Relaxed structures: Fm-3m Pt(111) on Cmcm ZrSi(001)

11 cells of Pt(111) on 4 of ZrSi(001), with [2-31] along [100]; the film is strained by +3.8% and −2.4% in the plane and −0.8% along its normal. The learned potential PET-MAD placed the film on the substrate, for up to three pairs of terminations. DFT then relaxed up to 6 Å on each side of the interface, with the rest of the substrate held and the rest of the film rigid, and the same atoms of each slab alone.

The interface (Pt66Si28Zr28), relaxed in r2SCAN+rVV10:
122
Lattice="-7.5257 0 0 0 -9.9327 0 0 0 38.4" pbc="T T F"
Si -5.647 -9.308 6.816
Si -1.884 -9.308 6.816
Si -3.766 -4.341 6.816
Si -0.003 -4.341 6.816
Zr -5.646 -6.405 7.006
Zr -1.883 -6.405 7.006
Zr -3.765 -1.439 7.006
Zr -0.002 -1.439 7.006
Zr -3.763 -8.49 8.725
Zr -0.001 -8.49 8.725
Zr -5.645 -3.524 8.725
Zr -1.882 -3.524 8.725
Si -3.763 -5.729 8.766
Si -0.001 -5.729 8.766
Si -5.645 -0.762 8.766
Si -1.882 -0.762 8.766
Si -5.646 -9.154 10.627
Si -1.883 -9.154 10.627
Zr -5.644 -6.412 10.63
Zr -1.881 -6.412 10.63
Si -3.765 -4.188 10.627
Si -0.002 -4.188 10.627
Zr -3.763 -1.445 10.63
Zr 0 -1.445 10.63
Zr -3.763 -8.488 12.489
Zr 0 -8.488 12.489
Si -3.763 -5.739 12.489
Si 0 -5.739 12.489
Zr -5.644 -3.522 12.489
Zr -1.881 -3.522 12.489
Si -5.644 -0.772 12.489
Si -1.881 -0.772 12.489
Si -0.002 -4.182 14.348
Si -5.642 -9.147 14.372
Si -1.869 -9.146 14.362
Zr -5.645 -6.402 14.355
Zr -1.873 -6.401 14.362
Si -3.763 -4.181 14.358
Zr -7.509 -1.435 14.363
Zr -3.772 -1.425 14.374
Zr -7.519 -8.5 16.231
Zr -3.734 -8.495 16.222
Si -7.524 -5.696 16.241
Zr -5.658 -3.528 16.189
Zr -1.885 -3.532 16.216
Si -3.754 -5.723 16.264
Si -1.862 -0.76 16.253
Si -5.635 -0.701 16.313
Zr -1.876 -6.466 18.137
Zr -3.723 -1.446 18.125
Zr -5.632 -6.282 18.189
Zr -0.019 -1.442 18.174
Si -2.047 -9.172 18.294
Si -0.268 -4.264 18.291
Si -3.512 -4.155 18.274
Si -5.31 -9.073 18.375
Pt -5.69 -3.511 19
Pt -7.447 -8.425 19.101
Pt -0.036 -5.866 20.203
Pt -1.695 -0.651 20.226
Pt -3.282 -5.341 20.252
Pt -1.016 -3.324 20.343
Pt -4.393 -9.868 20.428
Pt -2.392 -7.926 20.413
Pt -5.233 -7.339 20.504
Pt -3.702 -2.623 20.541
Pt -6.504 -1.501 20.572
Pt -1.207 -9.101 22.595
Pt -6.794 -7.26 22.612
Pt -1.907 -6.364 22.584
Pt -4.687 -5.527 22.598
Pt -7.359 -4.56 22.585
Pt -6.05 -9.918 22.694
Pt -3.918 -8.219 22.708
Pt -2.551 -3.756 22.672
Pt -5.334 -2.818 22.691
Pt -0.57 -1.852 22.684
Pt -3.267 -1.005 22.696
Pt -2.835 -9.373 24.912
Pt -5.589 -8.423 24.9
Pt -0.792 -7.552 24.87
Pt -3.509 -6.652 24.899
Pt -6.267 -5.731 24.876
Pt -1.456 -4.862 24.9
Pt -4.199 -3.97 24.875
Pt -6.944 -3.044 24.889
Pt -2.156 -2.156 24.91
Pt -4.899 -1.227 24.916
Pt -0.117 -0.315 24.901
Pt -4.447 -9.631 27.114
Pt -7.183 -8.728 27.114
Pt -2.394 -7.825 27.114
Pt -5.131 -6.922 27.114
Pt -0.342 -6.019 27.114
Pt -3.078 -5.116 27.114
Pt -5.815 -4.213 27.114
Pt -1.026 -3.31 27.114
Pt -3.762 -2.407 27.114
Pt -6.499 -1.504 27.114
Pt -1.71 -0.601 27.114
Pt -6.038 -9.884 29.339
Pt -1.249 -8.981 29.339
Pt -3.985 -8.078 29.339
Pt -6.722 -7.175 29.339
Pt -1.933 -6.272 29.339
Pt -4.669 -5.37 29.339
Pt -7.406 -4.466 29.339
Pt -2.617 -3.564 29.339
Pt -5.354 -2.661 29.339
Pt -0.565 -1.758 29.339
Pt -3.301 -0.855 29.339
Pt -2.836 -9.228 31.601
Pt -5.573 -8.325 31.601
Pt -0.784 -7.422 31.601
Pt -3.52 -6.519 31.601
Pt -6.257 -5.616 31.601
Pt -1.468 -4.713 31.601
Pt -4.205 -3.81 31.601
Pt -6.941 -2.907 31.601
Pt -2.152 -2.004 31.601
Pt -4.889 -1.101 31.601
Pt -0.1 -0.198 31.601

The strained slab of Fm-3m Pt(111) alone (Pt66), relaxed in r2SCAN+rVV10:
66
Lattice="-7.5257 0 0 0 -9.9327 0 0 0 25.6" pbc="T T F"
Pt -4.381 -9.736 7.255
Pt -7.118 -8.833 7.255
Pt -2.327 -7.931 7.255
Pt -5.065 -7.028 7.256
Pt -0.276 -6.124 7.255
Pt -3.011 -5.222 7.255
Pt -5.748 -4.319 7.256
Pt -0.961 -3.415 7.255
Pt -3.697 -2.513 7.255
Pt -6.433 -1.611 7.255
Pt -1.644 -0.707 7.255
Pt -1.185 -9.087 9.504
Pt -3.921 -8.184 9.503
Pt -6.659 -7.28 9.503
Pt -1.87 -6.378 9.504
Pt -4.606 -5.475 9.503
Pt -7.343 -4.571 9.503
Pt -2.554 -3.668 9.503
Pt -5.29 -2.766 9.503
Pt -0.501 -1.863 9.504
Pt -3.238 -0.96 9.503
Pt -5.974 -0.056 9.503
Pt -2.781 -9.351 11.708
Pt -5.518 -8.447 11.708
Pt -0.729 -7.544 11.708
Pt -3.466 -6.642 11.708
Pt -6.202 -5.739 11.708
Pt -1.413 -4.835 11.708
Pt -4.15 -3.933 11.708
Pt -6.886 -3.03 11.708
Pt -2.097 -2.127 11.708
Pt -4.834 -1.224 11.708
Pt -0.044 -0.321 11.708
Pt -4.381 -9.608 13.913
Pt -7.118 -8.706 13.913
Pt -2.329 -7.803 13.913
Pt -5.066 -6.9 13.913
Pt -0.276 -5.997 13.913
Pt -3.013 -5.094 13.913
Pt -5.75 -4.191 13.913
Pt -0.961 -3.288 13.913
Pt -3.697 -2.385 13.913
Pt -6.434 -1.482 13.913
Pt -1.645 -0.579 13.913
Pt -5.973 -9.862 16.138
Pt -1.183 -8.959 16.138
Pt -3.92 -8.056 16.138
Pt -6.657 -7.153 16.138
Pt -1.868 -6.25 16.138
Pt -4.604 -5.347 16.138
Pt -7.341 -4.444 16.138
Pt -2.552 -3.541 16.138
Pt -5.288 -2.638 16.138
Pt -0.499 -1.735 16.138
Pt -3.236 -0.832 16.138
Pt -2.771 -9.206 18.399
Pt -5.508 -8.303 18.399
Pt -0.719 -7.4 18.399
Pt -3.455 -6.497 18.399
Pt -6.192 -5.594 18.399
Pt -1.403 -4.691 18.399
Pt -4.139 -3.788 18.399
Pt -6.876 -2.885 18.399
Pt -2.087 -1.982 18.399
Pt -4.824 -1.079 18.399
Pt -0.034 -0.176 18.399
